Relaxed structures: P21/c La2Si2O7(001) on Fm-3m Rb2Te(111)

2 cells of La2Si2O7(001) on 3 of Rb2Te(111), with [100] along [1-21]; the film is strained by +2.9% and −4.2% in the plane and +0.3% along its normal. The learned potential PET-MAD placed the film on the substrate, for up to three pairs of terminations. DFT then relaxed up to 6 Å on each side of the interface, with the rest of the substrate held and the rest of the film rigid, and the same atoms of each slab alone.

The interface (24 La, 84 O, 24 Rb, 24 Si and 12 Te atoms), relaxed in r2SCAN+rVV10:
168
Lattice="0 10.3962 0 -9.0034 -5.1981 0 0 0 53.76" pbc="T T F"
Rb -3.003 -1.728 7.322
Rb -6.004 3.47 7.322
Rb -0.002 3.47 7.322
Te -6.004 0.004 8.503
Te -0.002 0.004 8.503
Te -3.003 5.203 8.503
Rb -5.998 -3.458 9.77
Rb -8.999 1.74 9.77
Rb -2.997 1.74 9.77
Rb -6.002 0 12.205
Rb 0 0 12.205
Rb -3.001 5.198 12.205
Te -6.002 -3.465 13.431
Te -3.001 1.733 13.431
Te 0 6.931 13.431
Rb -3.001 -1.733 14.656
Rb -6.002 3.465 14.656
Rb 0 3.465 14.656
Rb -6.002 -3.465 17.106
Rb -3.001 1.733 17.106
Rb 0 6.931 17.106
Te -3.001 -1.733 18.331
Te -6.002 3.465 18.331
Te 0 3.465 18.331
Rb -6.002 0 19.557
Rb 0 0 19.557
Rb -3.001 5.198 19.557
Rb -8.083 -2.378 22.465
Te -1.072 -0.052 22.708
Rb -6.858 3.911 22.811
Rb -2.873 7.471 23.892
Rb -3.203 2.032 24.24
Te -6.241 -3.594 25.32
Te -6.473 1.562 25.383
O -2.628 5.657 26.035
Rb -0.249 4.178 26.113
Rb -0.334 9.501 26.097
O -2.87 0.505 26.516
O -2.742 8.189 26.629
O -2.7 3.052 26.823
La -4.594 -0.901 26.891
La -4.416 4.469 27.034
Si -2.193 6.767 27.14
Si -2.201 1.644 27.448
O -0.595 1.552 27.525
O -0.631 6.73 27.519
O -3.088 6.334 28.497
La -7.614 -3.582 28.613
O -8.218 -1.105 28.583
La -7.609 1.645 28.561
O -8.255 4.08 28.599
O -5.166 -2.276 28.762
O -5.129 2.955 28.795
O -5.264 0.385 28.865
O -2.817 1.502 28.976
O -5.442 5.59 29.019
Si -4.401 6.812 29.343
Si -4.37 1.646 29.396
Si -8.506 -1.021 30.166
Si -8.57 4.165 30.175
O -1.066 4.084 30.623
O -1.135 9.259 30.612
O -7.788 0.334 30.693
O -7.88 5.526 30.723
O -7.652 -2.255 30.822
O -7.714 2.939 30.84
O -4.233 7.051 30.917
La -5.423 -0.989 30.98
O -4.53 1.738 30.997
La -5.481 4.134 31.012
O -3.379 -0.661 32.049
O -3.371 4.498 31.989
Si -1.794 -0.959 32.101
Si -1.781 4.237 32.09
La -8.099 -3.648 32.84
La -8.099 1.55 32.84
O -1.133 0.26 32.943
O -1.133 5.458 32.943
O -1.562 2.918 33.023
O -1.562 8.116 33.023
O -6.021 0.206 33.097
O -6.021 5.404 33.097
O -5.668 -2.351 33.19
O -5.668 2.848 33.19
La -3.604 1.561 33.296
La -3.604 6.759 33.296
Si -6.301 -1.111 34.013
Si -6.301 4.087 34.013
O -7.892 -1.384 34.071
O -7.892 3.815 34.071
La -0.92 4.158 35.148
La -0.92 9.356 35.148
O -8.846 -3.945 35.152
O -8.846 1.253 35.152
O -3.15 0.187 35.302
O -3.15 5.386 35.302
O -5.622 -0.937 35.485
O -3.318 2.836 35.526
O -5.622 4.261 35.485
O -3.318 8.034 35.526
Si -4.072 -0.992 35.97
Si -4.072 4.206 35.97
Si -8.719 -3.731 36.746
Si -8.719 1.468 36.746
O -7.168 -3.787 37.23
O -7.168 1.411 37.23
O -0.468 2.837 37.188
O -0.468 8.035 37.188
O -0.636 0.288 37.414
O -0.636 5.486 37.414
O -3.947 -0.777 37.564
La -2.865 1.514 37.57
O -3.947 4.421 37.564
La -2.865 6.712 37.57
O -4.899 1.863 38.645
O -4.899 7.061 38.645
Si -6.488 -3.612 38.702
Si -6.488 1.587 38.702
La -0.179 4.115 39.421
La -0.179 9.313 39.421
O -7.125 -2.376 39.525
O -7.125 2.823 39.525
O -6.77 0.268 39.617
O -6.77 5.466 39.617
O -2.222 2.757 39.691
O -2.222 7.955 39.691
O -2.657 0.219 39.773
O -2.657 5.417 39.773
La -4.69 -1.072 39.878
La -4.69 4.126 39.878
Si -1.982 1.431 40.606
Si -1.982 6.629 40.606
O -0.404 1.095 40.683
O -0.404 6.293 40.683
La -7.343 -3.717 41.751
O -5.123 -2.471 41.822
O -8.39 -1.357 41.77
La -7.343 1.481 41.751
O -5.123 2.727 41.822
O -8.39 3.841 41.77
O -4.928 0.143 41.998
O -4.928 5.341 41.998
O -2.686 1.636 42.065
O -2.686 6.835 42.065
Si -4.246 1.524 42.523
Si -4.246 6.723 42.523
Si -8.435 -1.186 43.367
Si -8.435 4.012 43.367
O -7.421 0.022 43.836
O -7.421 5.22 43.836
O -7.781 -2.524 44
O -7.781 2.674 44
O -0.879 4.505 43.954
O -0.879 9.703 43.954
La -5.139 -1.155 44.06
O -4.598 1.668 44.075
La -5.139 4.043 44.06
O -4.598 6.866 44.075
O -3.267 -0.905 45.153
O -1.562 2.243 45.178
O -3.267 4.293 45.153
O -1.562 7.441 45.178
Si -1.744 3.84 45.283
Si -1.744 9.039 45.283
La -8.839 -4.095 45.583
La -8.839 1.103 45.583
O -0.837 4.468 46.474
O -0.837 9.666 46.474

The strained slab of P21/c La2Si2O7(001) alone (24 La, 84 O and 24 Si atoms), relaxed in r2SCAN+rVV10:
132
Lattice="0 10.3962 0 -9.0034 -5.1981 0 0 0 33.6" pbc="T T F"
O -2.88 0.819 6.686
O -3.076 6.843 6.866
O -2.295 3.304 7.336
La -3.98 -0.954 7.41
La -3.863 4.676 7.603
Si -2.015 1.739 7.707
O -0.451 1.42 7.844
O -0.56 6.628 8.065
Si -2.045 7.196 8.106
O -2.222 8.758 8.426
O -8.174 -1.167 9.013
La -7.572 1.626 9.047
O -4.986 3.011 9.04
O -8.153 3.988 9.024
La -7.651 -3.572 9.072
O -5.1 -2.277 9.142
O -5.209 0.427 9.126
O -2.738 1.487 9.206
O -2.901 6.351 9.323
O -5.357 5.608 9.369
Si -4.28 1.676 9.663
Si -4.39 6.841 9.843
Si -8.505 -1.031 10.573
Si -8.53 4.138 10.575
O -1.066 4.086 11.027
O -1.078 9.237 11.046
O -7.787 0.336 11.094
O -7.852 5.515 11.115
O -7.659 -2.246 11.276
O -4.473 1.768 11.275
O -7.663 2.926 11.274
La -5.417 -0.953 11.364
La -5.457 4.136 11.388
O -4.424 7.075 11.418
O -3.364 -0.645 12.419
O -3.366 4.518 12.378
Si -1.778 -0.95 12.502
Si -1.776 4.248 12.494
La -8.096 -3.638 13.245
La -8.096 1.56 13.245
O -1.13 0.27 13.347
O -1.13 5.468 13.347
O -1.559 2.929 13.428
O -1.559 8.127 13.428
O -6.018 0.217 13.501
O -6.018 5.415 13.501
O -5.665 -2.34 13.595
O -5.665 2.858 13.595
La -3.601 1.571 13.701
La -3.601 6.77 13.701
Si -6.298 -1.101 14.417
Si -6.298 4.097 14.417
O -7.889 -1.373 14.475
O -7.889 3.825 14.475
O -8.843 -3.934 15.556
O -8.843 1.264 15.556
La -0.917 4.169 15.552
La -0.917 9.367 15.552
O -3.147 0.198 15.707
O -3.147 5.396 15.707
O -5.619 -0.927 15.889
O -3.315 2.847 15.931
O -5.619 4.271 15.889
O -3.315 8.045 15.931
Si -4.069 -0.981 16.375
Si -4.069 4.217 16.375
Si -8.716 -3.72 17.15
Si -8.716 1.478 17.15
O -7.165 -3.777 17.634
O -7.165 1.421 17.634
O -0.465 2.848 17.593
O -0.465 8.046 17.593
O -0.633 0.299 17.819
O -0.633 5.497 17.819
O -3.945 -0.767 17.969
La -2.862 1.524 17.974
O -3.945 4.431 17.969
La -2.862 6.722 17.974
O -4.896 1.873 19.049
O -4.896 7.071 19.049
Si -6.485 -3.601 19.106
Si -6.485 1.597 19.106
La -0.176 4.125 19.825
La -0.176 9.323 19.825
O -7.122 -2.365 19.929
O -7.122 2.833 19.929
O -6.767 0.278 20.022
O -6.767 5.476 20.022
O -2.219 2.767 20.096
O -2.219 7.965 20.096
O -2.654 0.23 20.178
O -2.654 5.428 20.178
La -4.687 -1.062 20.283
La -4.687 4.136 20.283
Si -1.979 1.441 21.011
Si -1.979 6.639 21.011
O -0.401 1.106 21.087
O -0.401 6.304 21.087
La -7.34 -3.707 22.155
O -5.12 -2.461 22.226
O -8.387 -1.347 22.174
La -7.34 1.491 22.155
O -5.12 2.737 22.226
O -8.387 3.851 22.174
O -4.925 0.154 22.402
O -4.925 5.352 22.402
O -2.683 1.647 22.47
O -2.683 6.845 22.47
Si -4.243 1.535 22.928
Si -4.243 6.733 22.928
Si -8.432 -1.175 23.771
Si -8.432 4.023 23.771
O -7.418 0.032 24.24
O -7.418 5.23 24.24
O -7.778 -2.514 24.404
O -7.778 2.684 24.404
O -0.876 4.515 24.359
O -0.876 9.713 24.359
La -5.136 -1.144 24.465
O -4.595 1.679 24.479
La -5.136 4.054 24.465
O -4.595 6.877 24.479
O -3.264 -0.895 25.557
O -1.559 2.253 25.583
O -3.264 4.303 25.557
O -1.559 7.451 25.583
Si -1.741 3.851 25.688
Si -1.741 9.049 25.688
La -8.836 -4.084 25.988
La -8.836 1.114 25.988
O -0.834 4.479 26.879
O -0.834 9.677 26.879

The interface (24 La, 84 O, 24 Rb, 24 Si and 12 Te atoms), relaxed in r2SCAN+rVV10:
168
Lattice="0 10.3962 0 -9.0034 -5.1981 0 0 0 53.76" pbc="T T F"
Rb -3.003 -1.728 7.272
Rb -6.004 3.47 7.272
Rb -0.002 3.47 7.272
Te -6.004 0.004 8.454
Te -0.002 0.004 8.454
Te -3.003 5.203 8.454
Rb -5.998 -3.458 9.72
Rb -8.999 1.74 9.72
Rb -2.997 1.74 9.72
Rb -6.002 0 12.156
Rb 0 0 12.156
Rb -3.001 5.198 12.156
Te -6.002 -3.465 13.381
Te -3.001 1.733 13.381
Te 0 6.931 13.381
Rb -3.001 -1.733 14.606
Rb -6.002 3.465 14.606
Rb 0 3.465 14.606
Rb -6.002 -3.465 17.057
Rb -3.001 1.733 17.057
Rb 0 6.931 17.057
Te -3.001 -1.733 18.282
Te -6.002 3.465 18.282
Te 0 3.465 18.282
Rb -6.002 0 19.507
Rb 0 0 19.507
Rb -3.001 5.198 19.507
Rb -8.968 -1.751 21.885
Rb -5.538 3.695 22.007
Rb -2.957 -1.229 22.891
Te -6.104 0.102 22.963
Te -8.061 5.741 23.443
Te -2.63 5.088 23.642
Rb -8.689 2.276 23.663
O -3.015 -1.378 25.753
La -7.072 -0.844 25.896
O -7.318 1.409 25.968
Rb -4.848 2.54 26.041
La -2.546 6.771 26.274
Rb -0.682 0.064 26.42
O -0.591 7.805 26.477
O -5.201 -0.104 26.729
Si -3.968 -1.066 27.021
Si -8.476 1.616 27.054
O -0.143 5.311 27.197
O -4.488 -2.581 27.426
O -7.404 -2.11 28.221
O -3.092 -0.408 28.246
O -2.907 5.556 28.315
O -7.914 2.171 28.481
O -3.314 2.358 28.463
La -1.188 3.602 28.484
O -7.879 4.947 28.532
La -5.761 6.167 28.45
O -5.684 3.711 28.668
O -1.142 1.223 28.915
Si -2.748 0.954 29.064
Si -7.256 3.535 29.057
Si -7.314 -1.882 29.831
Si -2.873 5.817 29.918
O -6.444 -0.601 30.322
O -2.009 7.121 30.345
O -8.824 -1.823 30.419
O -4.404 5.849 30.43
O -6.695 -3.266 30.464
O -2.235 4.452 30.542
O -3.169 0.905 30.624
La -8.855 -4.72 30.715
La -4.464 3.055 30.663
O -7.402 3.586 30.674
O -1.258 9.313 31.747
Si -6.292 0.014 31.836
O -5.769 1.536 31.837
Si -1.798 7.799 31.828
La -0.819 4.112 32.561
La -5.321 6.711 32.561
O -5.272 -0.865 32.744
O -7.686 0.033 32.663
O -0.771 6.932 32.744
O -3.184 7.83 32.663
O -0.694 1.64 32.817
O -5.196 4.24 32.817
O -3.158 2.656 32.911
O -7.66 5.255 32.911
La -3.076 0.224 33.017
La -7.578 2.824 33.017
Si -8.416 -3.974 33.733
Si -3.915 3.823 33.733
O -7.385 -2.732 33.791
O -2.884 5.065 33.791
La -6.667 -0.801 34.868
O -0.188 4.611 34.872
La -2.165 6.996 34.868
O -4.69 7.21 34.872
O -2.113 -0.855 35.023
O -6.615 1.744 35.023
O -8.907 -4.475 35.206
O -4.323 0.614 35.247
O -8.825 3.213 35.247
O -4.405 3.322 35.206
Si -5.133 1.952 35.691
Si -0.631 9.749 35.691
Si -0.438 4.607 36.466
Si -4.939 7.206 36.466
O -5.749 -1.853 36.909
O -1.247 5.945 36.909
O -1.164 3.236 36.95
O -5.666 5.835 36.95
O -7.959 -0.383 37.135
O -3.458 7.414 37.135
La -3.404 -0.439 37.29
O -5.381 1.952 37.285
La -7.906 2.16 37.29
O -0.879 9.749 37.285
O -2.69 1.497 38.365
Si -1.656 2.735 38.422
O -7.192 4.096 38.365
Si -6.157 5.335 38.422
La -7 -1.465 39.142
La -2.499 6.332 39.142
O -6.91 -3.893 39.245
O -2.408 3.905 39.245
O -0.373 2.32 39.338
O -4.875 4.919 39.338
O -4.802 -0.374 39.412
O -0.301 7.423 39.412
O -2.388 -1.267 39.494
O -6.889 1.332 39.494
La -4.754 2.448 39.599
La -0.252 10.245 39.599
Si -3.774 -1.245 40.327
Si -8.276 1.354 40.327
O -8.774 -0.18 40.403
O -4.272 7.617 40.403
O -6.927 -2.151 41.531
La -1.15 3.502 41.498
O -2.426 5.646 41.531
La -5.652 6.101 41.498
O -3.479 2.096 41.648
O -7.981 4.696 41.648
O -1.285 0.764 41.735
O -5.787 3.363 41.735
O -3.604 -0.585 41.813
O -8.106 2.014 41.813
Si -2.814 0.749 42.265
Si -7.316 3.348 42.265
Si -7.241 -2.219 43.13
Si -2.739 5.578 43.13
O -8.845 -2.29 43.365
O -4.344 5.507 43.365
O -6.82 -3.737 43.578
O -2.319 4.06 43.578
La -8.949 -4.716 43.685
La -4.447 3.081 43.685
O -6.443 -1.039 43.906
O -2.794 0.954 43.878
O -7.296 3.554 43.878
O -1.941 6.758 43.906
O -5.532 1.306 44.911
O -1.031 9.103 44.911
Si -6.462 -0.067 45.211
Si -1.96 7.73 45.211
O -7.948 0.415 45.531
O -3.446 8.212 45.531
La -3.594 -0.099 45.86
La -8.096 2.5 45.86
O -5.626 -0.686 46.441
O -1.125 7.111 46.441

The strained slab of P21/c La2Si2O7(001) alone (24 La, 84 O and 24 Si atoms), relaxed in r2SCAN+rVV10:
132
Lattice="0 10.3962 0 -9.0034 -5.1981 0 0 0 34.56" pbc="T T F"
O -4.393 -0.465 6.906
O -8.895 2.135 6.906
La -6.432 -1.032 7.499
La -1.931 6.765 7.499
O -6.558 1.071 7.779
O -2.056 8.868 7.781
Si -3.552 -1.095 8.128
Si -8.054 1.505 8.127
O -4.451 -2.491 8.405
O -8.953 0.108 8.404
O -7.202 -2.115 9.486
O -3.573 -0.147 9.452
O -8.074 2.451 9.451
O -2.7 5.682 9.486
La -1.065 3.536 9.686
La -5.567 6.135 9.686
O -3.193 2.547 9.784
O -7.695 5.146 9.784
O -1.167 1.109 10
O -5.669 3.708 10
Si -2.773 1.031 10.238
Si -7.275 3.629 10.238
Si -7.193 -1.917 11.103
Si -2.691 5.88 11.103
O -8.729 -1.943 11.621
O -6.408 -0.575 11.551
O -4.227 5.855 11.621
O -1.906 7.222 11.551
O -6.533 -3.271 11.714
O -2.031 4.527 11.714
O -3.093 0.957 11.832
O -7.595 3.556 11.832
La -8.858 -4.688 11.885
La -4.356 3.109 11.885
O -5.723 1.591 13.02
O -1.221 9.388 13.02
Si -6.228 0.065 13.052
Si -1.726 7.862 13.052
La -0.755 4.156 13.772
La -5.256 6.755 13.772
O -7.622 0.078 13.874
O -3.12 7.875 13.874
O -5.208 -0.821 13.955
O -0.63 1.685 14.028
O -5.131 4.284 14.028
O -0.706 6.976 13.955
O -3.094 2.7 14.122
O -7.595 5.299 14.122
La -3.011 0.269 14.228
La -7.513 2.868 14.228
Si -8.352 -3.929 14.944
Si -3.85 3.868 14.944
O -7.321 -2.688 15.002
O -2.819 5.109 15.002
La -6.603 -0.757 16.079
O -0.124 4.655 16.083
La -2.101 7.041 16.079
O -4.625 7.254 16.083
O -2.049 -0.811 16.234
O -6.55 1.788 16.234
O -8.842 -4.431 16.416
O -4.341 3.367 16.416
O -4.259 0.659 16.458
O -8.761 3.258 16.458
Si -5.068 1.997 16.902
Si -0.567 9.794 16.902
Si -0.373 4.652 17.677
Si -4.875 7.251 17.677
O -5.684 -1.808 18.12
O -1.183 5.989 18.12
O -1.099 3.28 18.161
O -5.601 5.88 18.161
O -7.895 -0.339 18.346
O -3.393 7.458 18.346
La -3.34 -0.394 18.501
O -5.316 1.997 18.496
La -7.841 2.205 18.501
O -0.815 9.794 18.496
O -2.625 1.541 19.576
Si -1.591 2.78 19.633
O -7.127 4.14 19.576
Si -6.093 5.379 19.633
La -6.936 -1.42 20.352
La -2.434 6.377 20.352
O -6.845 -3.848 20.456
O -0.308 2.364 20.549
O -2.344 3.949 20.456
O -4.81 4.963 20.549
O -4.738 -0.33 20.623
O -0.236 7.468 20.623
O -2.323 -1.222 20.705
O -6.825 1.377 20.705
La -0.188 -0.107 20.81
La -4.689 2.493 20.81
Si -3.71 -1.2 21.538
Si -8.211 1.398 21.538
O -8.71 -0.136 21.614
O -4.208 7.662 21.614
O -6.863 -2.106 22.742
La -1.085 3.547 22.708
O -2.361 5.691 22.742
La -5.587 6.146 22.708
O -1.221 0.809 22.946
O -3.415 2.141 22.859
O -5.722 3.408 22.946
O -7.916 4.74 22.859
O -3.539 -0.541 23.024
O -8.041 2.058 23.024
Si -2.75 0.794 23.476
Si -7.252 3.393 23.476
Si -7.176 -2.175 24.341
Si -2.675 5.622 24.341
O -8.781 -2.245 24.576
O -4.279 5.552 24.576
O -6.756 -3.693 24.789
O -2.254 4.104 24.789
La -8.884 -4.671 24.896
La -4.383 3.126 24.896
O -6.379 -0.995 25.116
O -2.73 0.999 25.089
O -7.232 3.598 25.089
O -1.877 6.802 25.116
O -5.468 1.35 26.122
O -0.966 9.148 26.122
Si -6.397 -0.022 26.422
Si -1.896 7.775 26.422
O -7.883 0.459 26.742
O -3.381 8.257 26.742
La -3.53 -0.054 27.071
La -8.031 2.545 27.071
O -5.562 -0.641 27.652
O -1.06 7.156 27.652
